Relaxed surfaces of LaTeSeCu (P3m1)

Miller indices refer to the conventional cell with roughly a = 4.4 Å, c = 6.8 Å. A slab's termination, or an adsorbate's site, needn't be the most stable one. Unless it was free, the lattice is the bulk crystal's, which may come from another functional.

A (0001) slab (2 Cu, 2 La, 2 Se and 2 Te atoms), relaxed in r2SCAN+rVV10 with the first 4 atoms held:
8
Lattice="4.4102 0 0 -2.2051 3.8193 0 0 0 26.3967" pbc="T T F"
Te 0 2.546 11.353
Cu 2.205 1.273 11.974
Se 2.205 1.273 14.422
La 0 0 15.902
Se 2.205 1.273 7.808
La 0 0 9.15
Cu 2.205 1.273 17.953
Te 0 2.546 18.206

A (01-13) slab (7 Cu, 7 La, 7 Se and 7 Te atoms), relaxed in r2SCAN+rVV10 with the first 9 atoms held:
28
Lattice="4.4102 0 0 -2.2051 13.2241 0 0 0 28.8713" pbc="T T F"
La 0 6.614 12.777
Se 2.205 4.772 13.424
Te 0 12.052 13.541
Cu 0 0.241 13.638
La 2.205 9.924 14.684
Se 0 8.082 15.331
Te 0 2.137 15.448
Cu 2.205 3.55 15.545
La 2.205 0.009 16.591
Te 2.205 2.014 7.83
Cu 0 3.127 8.487
La 2.205 12.991 9.094
Se 0 11.216 9.393
Te 0 5.448 9.581
Cu 2.205 6.545 10.29
La 2.205 3.235 10.929
Se 0 1.408 11.498
Te 2.205 8.746 11.581
Cu 0 10.242 11.618
Se 2.205 11.377 17.206
Te 2.205 5.408 17.342
Cu 0 6.888 17.499
La 0 3.217 18.616
Cu 2.205 9.505 18.601
Se 2.205 1.401 19.111
Te 0 8.679 19.423
La 2.205 6.521 20.261
Se 0 4.812 21.066

A (01-12) slab (6 Cu, 6 La, 6 Se and 6 Te atoms), relaxed in r2SCAN+rVV10 with the first 8 atoms held:
24
Lattice="4.4102 0 0 0 10.0966 0 0 0 29.1358" pbc="T T F"
Te 2.205 8.08 12.815
Cu 0 9.449 13.178
La 0 5.774 13.536
Se 2.205 3.843 13.823
Te 0 0.873 15.313
Cu 2.205 2.242 15.675
La 2.205 8.663 16.034
Se 0 6.732 16.321
Te 2.205 2.244 7.799
Cu 0 3.267 8.618
Se 2.205 8.109 8.659
La 0 9.917 8.656
Te 0 5.213 10.303
Cu 2.205 6.645 10.586
La 2.205 2.895 11.047
Se 0 0.946 11.337
Te 2.205 3.776 17.784
Cu 0 5.196 18.229
La 0 1.463 18.553
Se 2.205 9.638 18.821
Cu 2.205 7.535 19.831
Te 0 6.557 20.475
La 2.205 4.283 20.875
Se 0 2.437 21.31
